Relaxed surfaces of CsAs3Si21 (Pm)

Miller indices refer to the conventional cell with roughly a = 6.6 Å, b = 3.8 Å, c = 22.8 Å, beta = 90.2°. A slab's termination, or an adsorbate's site, needn't be the most stable one. Unless it was free, the lattice is the bulk crystal's, which may come from another functional.

A (001) slab (6 As, 2 Cs and 42 Si atoms), relaxed in r2SCAN with the first 36 atoms held:
50
Lattice="7.6214 0 0 3.7783 6.6189 0 0 0 39.4634" pbc="T T F"
Si 1.882 1.093 12.508
Si 5.7 1.097 12.522
Si 3.779 4.407 12.522
Si 7.582 4.402 12.508
Si 1.885 1.095 14.846
Si 7.585 4.404 14.846
Si 5.694 1.094 14.857
Si 3.773 4.403 14.857
Si 3.787 2.199 15.646
Si 7.6 2.2 15.636
Si 5.679 5.51 15.636
Si 9.487 5.508 15.646
Si 3.787 2.199 18.006
Si 7.602 2.201 17.994
Si 5.68 5.511 17.994
Si 9.487 5.508 18.006
Si 5.695 3.307 18.789
Si 9.5 3.303 18.803
Si 7.579 6.613 18.803
Si 11.395 6.616 18.789
Si 5.696 3.307 21.146
Si 11.396 6.617 21.146
Si 9.5 3.303 21.162
Si 7.579 6.613 21.162
Si 5.709 1.102 21.937
Si 3.788 4.412 21.937
Si 1.893 1.099 21.965
Si 7.593 4.409 21.965
Si 1.896 1.101 24.328
Si 5.708 1.101 24.289
Si 3.786 4.411 24.289
Si 7.596 4.41 24.328
Si 3.811 2.213 25.089
Si 7.599 2.2 25.114
Si 5.678 5.509 25.114
Si 9.51 5.522 25.089
Cs 9.467 5.497 8.701
As 5.679 3.297 11.477
As 9.495 3.293 11.511
As 7.567 6.614 11.511
As 11.383 6.609 11.509
Si 3.791 2.201 27.433
Si 7.657 2.216 27.466
Si 9.513 5.524 27.45
Si 5.721 5.551 27.466
Si 3.855 0.011 28.308
Si 1.921 3.343 28.308
As 5.713 3.317 28.393
As 0.01 0.006 28.455
Cs 3.72 2.16 31.129

A (113) slab (12 As, 4 Cs and 84 Si atoms), relaxed in r2SCAN with the first 38 atoms held:
100
Lattice="7.6214 0 0 -1.8707 25.1312 0 0 0 27.9923" pbc="T T F"
Si 0.022 12.271 12.012
Si 3.838 12.257 12.01
As 1.9 4.239 12.151
As 5.717 4.248 12.159
Si 0.039 18.217 12.174
Si 3.851 18.181 12.159
Si 0.008 8.5 12.789
Si 3.822 8.49 12.787
Si 1.984 22.35 12.773
As 5.764 22.395 12.773
Cs 5.65 0.356 12.85
Si 0.022 14.437 12.945
Si 3.839 14.421 12.942
Si 1.954 18.476 13.496
Si 5.742 18.504 13.494
Si 3.804 4.746 13.573
Si 0.001 4.757 13.582
Si 0.009 10.667 13.723
Si 3.823 10.655 13.72
Si 1.931 14.711 14.27
Si 5.736 14.738 14.278
Si 1.921 20.637 14.405
Si -0.005 6.903 14.502
Si 3.807 6.892 14.499
Si 5.797 20.655 14.454
Si 1.917 10.949 15.05
Si 5.722 10.962 15.052
As -0.022 2.931 15.191
As 3.796 2.94 15.199
Si 1.929 16.872 15.199
Si 5.739 16.908 15.214
Si 1.901 7.181 15.827
Si 5.708 7.191 15.829
Si 0.063 21.041 15.813
As 3.842 21.086 15.813
Cs 1.858 24.179 15.89
Si 1.917 13.113 15.982
Si 5.722 13.129 15.985
Si 5.109 17.525 8.047
Si 0.044 8.64 8.353
Si 2.004 22.09 8.43
Si 2.855 17.68 8.677
Si 5.65 21.944 8.853
Cs 0.428 1.464 9.092
As 0.016 6.158 9.102
As 3.821 6.295 9.136
Si 1.266 13.651 9.053
Si 5.722 19.587 9.12
Si 1.949 19.775 9.103
Si 3.833 8.727 9.224
As 0.028 23.136 9.414
Si 3.825 23.307 9.363
Si -0.974 13.778 9.466
Si 1.78 9.687 9.688
Si 5.905 9.662 9.658
Si 1.929 15.804 9.848
Si 5.73 15.937 9.772
Si 0.024 19.728 10.446
Si 3.855 19.777 10.508
Si 1.88 6.146 10.619
Si 5.763 6.14 10.61
Si 1.895 11.946 10.602
Si 5.765 11.895 10.61
Si 3.861 15.978 11.206
Si 0.018 16.113 11.2
Si 3.849 21.927 11.38
Si 1.913 8.25 11.538
Si 5.729 8.245 11.529
Si 0.087 21.844 11.463
Si 0.033 17.09 16.474
Si 3.821 17.141 16.466
Si 1.867 3.443 16.561
Si 5.705 3.52 16.605
Si 1.92 9.321 16.711
Si 5.705 9.354 16.854
Si 0.015 19.215 17.35
Si 0.048 13.372 17.403
Si 3.799 13.462 17.381
Si 3.84 19.242 17.413
Si 1.878 5.569 17.457
Si 5.716 5.654 17.539
Si 3.741 9.419 18.212
Si 0.077 9.573 18.15
Si 0.111 15.613 18.299
Si 3.698 15.679 18.321
Si 2.874 11.588 18.506
As 1.906 2.187 18.588
As 5.727 2.212 18.58
Si 3.76 5.676 18.821
Si 5.732 16.678 18.778
Si 5.747 19.014 18.817
Si 0.002 5.52 18.891
As 1.909 19.123 18.862
Si 0.643 11.716 19.038
Si 0.9 7.631 19.256
Si 3.805 3.378 19.507
Si 1.888 16.683 19.492
Cs -0.222 22.068 19.653
Si 0.026 3.237 19.79
Si 3.154 7.753 19.85

A (100) slab (6 As, 2 Cs and 42 Si atoms), relaxed in r2SCAN with the first 21 atoms held:
50
Lattice="3.8269 0 0 0 23.0834 0 0 0 29.5865" pbc="T T F"
As 0 2.976 12.614
Si 0 10.233 12.606
Si 0 12.589 12.604
As 0 19.898 12.579
Si 1.913 6.265 13.699
Si 1.913 13.386 13.696
Si 1.913 15.743 13.694
Si 1.913 3.91 13.764
Si 0 7.052 14.806
Si 0 9.415 14.8
Si 0 16.534 14.786
Si 0 18.872 14.781
Si 1.913 3.02 15.946
Si 1.913 10.219 15.894
Si 1.913 12.578 15.893
As 1.913 19.889 15.882
Cs 0 0.108 16.913
Si 0 3.948 16.983
Si 0 6.293 17.02
Si 0 13.376 16.988
Si 0 15.736 16.985
Si 0 8.341 8.468
Si 0 17.532 8.575
Si 1.913 9.61 9.027
As 1.913 19.009 9.137
Si 1.913 11.839 9.716
Si 1.913 2.962 10.06
Cs 0 22.72 10.19
Si 0 6.726 10.315
Si 0 13.162 10.282
Si 0 15.719 10.294
Si 0 4.305 10.387
Si 1.913 9.615 11.457
Si 1.913 16.372 11.5
Si 1.913 18.735 11.5
Si 1.913 7.236 11.557
Si 1.913 18.699 18.033
Si 1.913 7.123 18.087
Si 1.913 9.529 18.137
Si 1.913 16.358 18.103
Si 0 12.699 19.296
Si 0 10.196 19.364
As 0 19.347 19.363
As 0 3.889 19.491
Si 1.913 5.352 19.814
Si 1.913 13.978 19.834
Si 1.913 16.21 20.459
Si 1.913 7.478 20.684
Si 0 17.482 20.988
Si 0 8.694 21.282

A (212) slab (15 As, 5 Cs and 105 Si atoms), relaxed in r2SCAN with the first 45 atoms held:
125
Lattice="10.1005 0 0 -4.3114 23.6201 0 0 0 28.7403" pbc="T T F"
Si 3.632 14.302 12.144
Si -0.708 11.065 12.285
Si 5.059 7.794 12.428
Si -2.101 19.877 12.541
Si 0.725 4.573 12.581
Si 3.631 16.601 12.641
Si -0.708 13.37 12.785
Si 5.06 10.097 12.928
Si 0.721 6.857 13.071
As 5.799 20.709 13.108
As 6.489 3.392 13.172
Si 1.474 17.292 13.229
Si 7.228 14.066 13.365
Si 2.896 10.786 13.507
Si 8.657 7.539 13.647
Si 1.449 19.59 13.698
Si 4.32 4.297 13.792
Si -2.87 16.375 13.869
Si 2.897 13.088 14.007
Si -1.443 9.845 14.148
Si 4.322 6.581 14.29
Si -0.678 20.398 14.346
As -0.016 3.117 14.384
Si 5.058 17.057 14.436
Cs 1.402 23.354 14.458
Si 0.732 13.773 14.584
Si 6.492 10.535 14.726
Si 2.159 7.264 14.868
Si 7.926 4.044 15.021
Si 5.099 19.348 14.982
Si 0.731 16.072 15.081
Si 6.492 12.841 15.226
Si 2.16 9.568 15.369
Si 7.922 6.328 15.511
As 2.899 20.18 15.548
As 3.589 2.862 15.612
Si -1.426 16.763 15.669
Si 4.328 13.537 15.806
Si -0.004 10.257 15.948
Si 5.757 7.01 16.088
Si -1.45 19.061 16.138
Si 1.42 3.768 16.232
Si 4.331 15.846 16.309
Si -0.003 12.559 16.448
Si 5.758 9.316 16.589
As 2.174 4.548 8.45
Si 6.297 7.243 8.487
Si 3.947 14.751 8.553
Si -0.616 11.792 8.961
Si 0.033 7.88 9.084
Si 4.099 10.961 9.121
Si 0.736 17.593 9.076
Cs 2.624 0.754 9.152
Si 4.663 8.691 9.241
Si -3.019 19.317 9.244
Si 2.955 16.688 9.338
As 5.866 4.893 9.384
Si 0.447 5.659 9.449
Si -1.561 13.841 9.41
Si 6.31 14.889 9.59
Si 5.766 21.134 9.661
Si 1.787 11.691 9.808
Si 7.937 8.244 9.924
Si 3.601 5.168 10.174
Si 2.299 13.983 10.246
Si 6.595 17.182 10.216
Si 7.963 10.592 10.394
Si 0.814 19.473 10.439
As -1.334 20.615 10.381
As 9.349 4.011 10.744
Si 3.468 7.409 10.725
Si 4.424 17.76 10.785
Si 5.706 11.325 10.927
Si 0.065 14.693 10.88
Si 1.284 8.055 11.126
Si 4.372 20.04 11.233
Si 7.187 4.919 11.397
Si 0.064 17.022 11.375
Si 5.799 13.633 11.548
Cs 8.813 0.337 11.667
Si 1.425 10.364 11.71
Si 2.174 20.831 11.768
Si 7.239 7.174 11.877
As 2.912 3.668 11.963
Si -2.124 17.584 12.034
Si 1.404 6.062 16.695
Si 6.481 19.777 16.825
Si 2.143 16.452 16.854
As 7.25 2.824 16.996
Si -2.144 13.231 17.02
Si 3.592 9.969 17.201
Si -0.785 6.595 17.375
Si 2.247 18.705 17.368
Si 4.983 3.587 17.477
Cs -1.723 22.883 17.546
Si -2.031 15.519 17.571
Si 3.658 12.291 17.791
Si 4.982 5.855 17.936
Si -0.782 8.951 17.875
As 0.116 19.661 17.938
Si 5.871 16.085 18.096
As 0.574 2.961 18.347
Si 8.648 4.249 18.343
Si 1.386 12.993 18.35
Si 2.808 6.389 18.515
Si 7.065 9.619 18.502
Si 5.724 18.385 18.566
Si 1.314 15.334 18.785
Cs 4.069 21.908 18.864
Si 7.567 11.916 18.952
Si 3.075 8.706 19.165
Si -1.097 18.111 19.215
As 3.944 2.503 19.255
Si 0.852 9.788 19.336
Si 5.434 13.063 19.264
Si 2.38 4.18 19.369
Si 6.398 6.933 19.426
Si 3.493 18.537 19.41
Si -0.849 15.839 19.631
Si 3.317 16.2 19.579
Si 8.633 6.1 19.716
Si -0.084 11.822 19.882
As -2.805 19.361 20.052
Si 5.317 15.165 20.242
Si 5.43 8.846 20.261

A (110) slab (12 As, 4 Cs and 84 Si atoms), relaxed in r2SCAN with the first 34 atoms held:
100
Lattice="7.6214 0 0 -0.014 23.0834 0 0 0 28.5481" pbc="T T F"
Si 7.6 7.34 12.608
Si 3.787 7.35 12.606
Si 3.787 9.71 12.608
Si 7.602 9.698 12.61
Si 3.811 16.793 12.624
Si 7.599 16.818 12.611
Si 3.778 19.138 12.605
Si 0.033 19.173 12.643
Cs 3.715 22.977 12.57
As 1.874 3.196 13.707
As 5.678 3.184 13.703
Si 1.879 10.506 13.712
Si 5.695 10.493 13.716
Si 5.696 12.849 13.717
Si 1.879 12.865 13.713
Si 1.919 20.065 13.739
As 5.699 20.106 13.721
Si 3.779 4.225 14.813
Si 7.582 4.211 14.809
Si 7.585 6.549 14.812
Si 3.773 6.56 14.811
Si 3.788 13.64 14.822
Si 7.593 13.668 14.819
Si 3.786 15.992 14.822
Si 7.596 16.032 14.821
Si 1.865 7.349 15.916
Si 5.679 7.339 15.918
Si 1.866 9.709 15.917
Si 5.68 9.697 15.919
Si 1.889 16.792 15.933
Si 5.678 16.817 15.92
Si 1.856 19.136 15.915
Cs 1.793 22.976 15.88
Si 5.732 19.172 15.953
Si 3.759 6.605 7.866
Si 7.607 16.053 7.908
Si 3.156 13.657 8.204
Si 6.906 4.167 8.402
Cs 6.124 22.888 8.598
Si 0.884 14.11 8.678
Si 3.748 15.792 8.714
Si 7.396 6.368 8.805
Si 4.69 4.811 8.93
Si 5.643 9.944 8.937
Si 5.508 7.627 9.144
Si 5.755 19.109 9.098
Si 1.908 7.229 9.241
Si 1.788 16.912 9.155
Si 5.802 16.749 9.269
Si 1.86 9.515 9.692
Si 1.995 19.094 9.909
Si 7.48 10.451 10.34
Si 3.852 10.492 10.353
Si 0.003 12.808 10.393
Si 3.74 12.849 10.357
Si 4.007 20.05 10.403
As 7.557 20.081 10.445
As 7.566 3.103 10.53
As 3.836 3.226 10.454
Si 5.718 6.614 11.395
Si 1.876 4.198 11.52
Si 1.889 6.552 11.51
Si 5.686 13.62 11.455
Si 1.9 13.682 11.528
Si 5.706 15.969 11.5
Si 1.903 16.071 11.466
Si 5.748 4.236 11.596
As 0.08 3.208 16.929
As 3.796 20.163 16.895
As 3.933 3.143 17.033
Si 3.782 10.491 17.041
Si 0.026 12.805 17.026
Si 3.861 12.868 17.096
Si 7.567 10.383 17.173
Si 7.563 19.373 17.407
Si 1.995 4.185 18.036
Si 5.915 4.326 18.076
Si 1.992 6.512 18.088
Si 5.578 6.608 18.058
Si 5.819 13.626 18.232
Si 1.936 13.672 18.188
Si 1.994 16.041 18.172
Si 5.847 16.021 18.173
Si 0.133 17.312 18.714
Si 3.949 17.105 18.818
Si 4.168 19.406 19.116
Si 7.584 6.893 19.17
Si 3.805 9.586 19.229
Si 6.324 20.635 19.217
Si 3.785 7.224 19.442
Si 0.104 9.264 19.477
Si 5.855 10.555 19.778
Si 1.031 12.348 19.864
Si 0.463 19.26 19.916
As 1.534 3.573 20.231
Si 6.378 12.699 20.336
As 7.055 4.716 20.358
Si 1.935 10.362 20.42
As 2.414 20.333 20.435
Cs 0.35 0.289 21.13

A (21-1) slab (15 As, 5 Cs and 105 Si atoms), relaxed in r2SCAN with the first 46 atoms held:
125
Lattice="10.1005 0 0 -2.9104 23.2167 0 0 0 28.7137" pbc="T T F"
Cs 2.803 23.195 12.33
As 3.589 3.311 12.439
Si 1.423 6.69 12.494
Si -0.74 9.865 12.576
Si 1.42 4.365 12.742
Si 7.198 13.043 12.657
Si 5.032 16.213 12.735
Si -0.741 7.521 12.827
Si 2.85 19.383 12.795
Si 7.197 10.701 12.908
Si 5.033 13.875 12.988
Si 2.875 17.055 13.075
Si 0.723 20.354 13.156
As 7.184 3.432 13.676
Si 5.022 6.834 13.733
Si 2.858 10.01 13.813
Si 0.693 13.193 13.891
Si 5.026 4.513 13.988
Si -1.469 16.386 13.972
Si 2.857 7.664 14.065
Si 0.693 10.847 14.144
Si 6.5 19.558 14.09
Si -1.471 14.036 14.222
Si 6.459 17.211 14.294
As 4.3 20.526 14.365
Cs 2.813 0.245 14.812
As 0.689 3.578 14.922
Si 8.623 6.957 14.977
Si 6.461 10.132 15.059
Si 4.298 13.311 15.14
Si 8.621 4.632 15.225
Si 2.132 16.481 15.218
Si 6.46 7.788 15.31
Si -0.049 19.65 15.278
Si 4.297 10.968 15.391
Si 2.133 14.142 15.471
Si -0.025 17.322 15.558
Si -2.177 20.622 15.639
As 4.285 3.699 16.159
Si 2.122 7.102 16.216
Si -0.042 10.277 16.296
Si 7.893 13.46 16.374
Si 2.126 4.78 16.471
Si -0.043 7.931 16.548
Si 5.732 16.653 16.454
Si 3.601 19.825 16.573
Si 0.672 6.453 8.371
As 2.876 3.361 8.649
Si 8.638 9.578 8.585
Si 6.55 12.74 8.65
Si 7.766 18.041 8.648
Si 4.467 15.918 8.797
Si 1.743 19.012 8.994
As -0.543 19.655 9.341
Cs 1.067 0.05 9.377
Si 1.091 4.514 9.513
Si 8.99 7.48 9.478
Si 6.853 10.641 9.596
Si 4.72 13.783 9.637
Si 2.621 17.035 9.743
As 6.534 3.044 9.897
Si 2.206 9.573 9.85
Si 2.041 7.203 10.193
Si 8.015 16.066 10.168
Si 4.425 3.956 10.285
Si 0.007 10.31 10.312
Si 7.911 13.677 10.349
Si 5.994 18.9 10.265
Si 4.15 6.253 10.412
Si -0.122 12.637 10.44
Si 3.576 19.215 10.504
Si 5.81 16.581 10.61
As -0.058 3.259 11.198
Si 7.88 6.511 11.259
Si 5.66 9.763 11.351
Si 3.551 12.863 11.413
Si 7.804 4.178 11.477
Si 1.39 16.121 11.518
Si 5.759 7.435 11.562
Si 3.465 10.512 11.607
Si 1.425 13.776 11.718
Si -0.771 19.287 11.691
Si -0.765 16.958 11.842
As 7.139 20.262 11.908
Si 7.886 11.105 16.665
Si 5.718 14.297 16.744
Si 3.559 17.478 16.747
As 1.477 20.856 16.761
As 7.91 3.874 17.379
Si 5.688 7.183 17.443
Si 3.646 10.428 17.597
Si 1.363 13.528 17.61
Si 5.737 4.86 17.693
Si -0.843 16.676 17.677
Cs 9.46 0.465 17.779
Si 3.543 8.052 17.85
Si 1.443 11.186 17.893
Si 7.434 19.965 17.889
Si -0.785 14.354 18.024
Si 7.142 17.593 18.124
Si 4.99 20.197 18.421
As 1.345 4.033 18.622
Si -0.78 7.212 18.733
Si 7.3 8.3 18.656
Si 0.789 17.79 18.806
Si 6.975 10.587 18.866
Si 5.014 13.513 18.934
Si 2.984 14.563 18.868
Si 2.856 16.852 18.942
Si 0.96 20.086 18.942
Si 9.213 4.886 19.176
Si 2.989 5.518 19.492
Si 4.814 11.222 19.485
As -1.224 20.895 19.568
Si 0.839 8.591 19.666
Si -1.357 11.8 19.747
Cs 4.04 0.765 19.773
As 4.991 4.442 19.852
Si 6.568 14.966 19.883
Si 4.371 18.354 19.879
Si 0.743 10.857 20.131
Si 3.241 20.422 20.141
Si 2.966 7.737 20.156
Si -1.387 14.069 20.293
Si 6.439 17.233 20.354

A (211) slab (15 As, 5 Cs and 105 Si atoms), relaxed in r2SCAN with the first 45 atoms held:
125
Lattice="10.1005 0 0 2.8893 23.2194 0 0 0 28.6131" pbc="T T F"
Si 5.06 9.957 12.208
Si 7.228 13.95 12.226
Cs 8.613 0.082 12.336
Si 0.725 4.428 12.443
Si 7.23 16.299 12.484
Si 9.423 20.35 12.535
Si 10.821 6.75 12.69
Si 2.896 10.703 12.712
Si 2.897 13.045 12.967
Si 5.058 17.037 12.975
As 6.489 3.314 13.155
Si 8.657 7.489 13.192
Si 5.099 19.372 13.278
Si 8.657 9.835 13.448
Si 10.833 13.787 13.468
Si 4.32 4.28 13.676
Si 10.831 16.125 13.721
As 2.899 20.259 13.754
Si 4.322 6.603 13.932
Si 6.492 10.582 13.949
Si 6.492 12.927 14.204
Si 8.675 16.874 14.233
As 10.084 3.169 14.39
Si 2.159 7.344 14.435
Si 8.65 19.208 14.458
Si 2.16 9.688 14.691
Si 4.328 13.68 14.708
Cs 8.603 23.032 14.818
Si 7.926 4.158 14.926
Si 4.331 16.03 14.966
Si 6.523 20.081 15.018
Si 7.922 6.48 15.173
Si 10.097 10.433 15.194
Si 10.097 12.775 15.449
Si 2.158 16.767 15.458
As 3.589 3.045 15.638
Si 5.757 7.219 15.675
Si 12.3 19.103 15.76
Si 5.758 9.565 15.93
Si 7.933 13.517 15.951
Si 1.42 4.01 16.159
Si 7.931 15.855 16.204
As 10.1 19.99 16.236
Si 1.423 6.333 16.414
Si 3.593 10.312 16.432
As 2.165 4.296 8.288
Si 5.115 7.949 8.441
Si 7.548 14.051 8.542
Si 9.856 7.346 8.64
Si 2.031 10.897 8.748
Si 4.363 16.849 8.822
Si 4.228 9.995 9.02
As 9.1 20.479 8.999
Si 10.674 18.843 9.061
Cs 3.689 0.69 9.244
Si 6.584 16.038 9.172
Si 10.429 5.225 9.296
As 5.796 3.791 9.413
Si 7.495 7.888 9.38
Si 1.889 13.112 9.557
Si 9.887 14.317 9.59
Si 4.299 18.866 9.939
Si 12.444 20.13 9.874
Si 3.709 4.686 10.003
Si 10.171 16.673 9.997
Si 3.649 7.047 10.125
Si 7.742 10.005 10.194
Si 5.781 11.171 10.226
Si 5.918 13.509 10.352
Si 1.334 7.658 10.548
Si 8.004 17.263 10.53
As 9.332 3.646 10.705
Si 7.982 19.551 10.845
Si 1.465 10.05 10.895
Si 3.622 14.108 10.883
Si 7.115 4.541 11.17
Si 3.661 16.471 11.15
As 5.733 20.346 11.158
Si 7.157 6.88 11.49
Si 9.45 10.894 11.456
Si 9.403 13.255 11.689
Si 11.597 17.117 11.777
As 2.883 3.476 11.935
Si 4.998 7.623 11.963
Si 11.543 19.438 11.997
Si 3.702 12.672 16.72
Si 5.786 16.539 16.696
As 7.147 2.951 16.867
Si 9.363 7.084 16.914
Si 5.874 18.844 16.941
Si 9.289 9.422 17.171
Si 11.622 13.374 17.167
Si 4.986 3.898 17.422
Si 11.641 15.72 17.436
Si 3.587 18.998 17.663
Si 5.057 6.215 17.756
Si 7.156 10.214 17.759
Si 9.515 16.469 17.876
As 0.525 2.744 18.014
Cs 4.912 22.456 17.998
Si 7.293 12.598 18.088
Si 9.435 18.767 18.212
Si 2.748 6.777 18.28
Si 2.856 9.121 18.423
Si 10.984 10.276 18.477
Si 5.019 13.343 18.599
Si 8.521 3.653 18.738
Si 5.139 15.737 18.786
Si 3.083 16.874 18.773
Si 8.932 5.991 18.949
As 7.168 19.087 18.96
Si 6.818 7.193 19.089
Si 2.026 4.106 19.218
Si 11.209 12.39 19.286
Si 11.048 20.143 19.263
As 4.087 3.045 19.42
Si 8.316 15.315 19.458
Si 4.426 10.247 19.65
Si 6.645 9.391 19.945
Si 8.81 13.086 19.92
Si 2.795 18.915 19.881
Cs 6.856 0.609 20.006
Si 1.179 6.085 20.077
Si 6.742 16.878 20.126
Si 3.52 12.287 20.167

A (11-1) slab (12 As, 4 Cs and 84 Si atoms), relaxed in r2SCAN with the first 36 atoms held:
100
Lattice="7.6214 0 0 -1.9355 23.3183 0 0 0 29.1703" pbc="T T F"
Si -0.043 11.338 12.447
Si 3.774 11.325 12.452
Cs 1.807 0.671 12.822
Si 1.864 16.926 12.766
Si 5.675 16.965 12.76
Si 1.866 14.597 13.1
Si 5.672 14.625 13.093
Si -0.066 20.193 13.402
Si 3.811 20.234 13.435
As -0.048 4.1 13.479
As 3.757 4.088 13.477
Si 3.756 17.898 13.736
Si -0.033 17.875 13.753
Si 1.851 7.588 14.094
Si 5.664 7.577 14.097
Si 1.857 5.276 14.428
Si 5.66 5.262 14.426
As 1.856 21.31 14.369
Si 5.698 21.272 14.393
Si 3.758 10.85 14.746
Si -0.056 10.861 14.742
Si -0.056 8.525 15.076
Si 3.757 8.516 15.079
Si 1.853 14.126 15.395
Si 5.657 14.142 15.389
Si 1.852 11.794 15.728
Si 5.657 11.806 15.723
Si -0.057 17.394 16.042
Si 3.753 17.433 16.036
Cs 7.507 1.139 16.098
Si -0.055 15.066 16.376
Si 3.75 15.093 16.369
Si 1.889 20.702 16.711
Si 5.634 20.662 16.678
As 1.835 4.557 16.753
As 5.652 4.569 16.755
Si -0.01 9.799 7.879
Si 3.101 7.414 8.558
Si 3.667 9.6 8.734
Cs 4.021 0.801 9.009
Si 0.846 7.981 8.983
Si 5.755 10.573 9.142
Si 1.746 10.805 9.081
Si -0.075 16.435 9.086
Si 3.787 16.403 9.081
Si 5.651 12.899 9.248
Si 1.835 13.085 9.259
Si -0.111 14.183 9.736
Si 3.792 14.16 9.759
As 1.913 3.536 10.212
As 5.706 3.638 10.183
Si 1.869 17.017 10.285
Si 5.657 17.098 10.308
Si -0.034 6.932 10.841
Si 3.738 6.971 10.814
Si 1.809 19.228 10.796
Si 5.73 19.317 10.791
Si 0.013 4.581 11.115
Si 3.792 4.631 11.13
As 3.741 20.594 11.065
Si -0.007 20.662 11.073
Si 5.686 10.312 11.502
Si 1.87 10.359 11.458
Si 1.873 8.003 11.804
Si 5.669 7.954 11.753
Si 3.777 13.643 12.102
Si -0.047 13.658 12.085
Si 1.824 18.345 17.019
Si 5.691 18.322 17.037
Si 3.761 8.086 17.318
Si -0.053 8.158 17.401
As -0.042 21.831 17.476
Si -0.06 5.826 17.641
Si 3.745 5.768 17.583
Si 2.007 11.401 18.074
Si 5.584 11.413 18.068
Si 3.72 21.129 18.092
Si 1.924 9.002 18.438
Si 5.602 9.01 18.436
Si 3.842 14.538 18.708
Si 0.037 14.644 18.736
Si -0.006 12.297 18.815
Si 1.997 15.823 19.235
Si 5.721 15.822 19.224
Si 3.804 12.232 19.387
Si 1.88 18.137 19.405
Si 5.944 18.107 19.41
Si 3.944 19.279 19.661
Si 2.433 22.603 19.693
Si 0.317 21.284 19.766
As 3.771 5.466 19.948
As -0.051 5.796 20.07
Si 2.018 7.098 20.312
Si 5.511 7.117 20.298
Si 0.119 19.074 20.616
Si 4.251 21.404 20.573
As -1.431 22.597 20.758
Cs 6.057 2.319 20.927
Si 2.521 9.27 20.855
Si 4.99 9.286 20.85
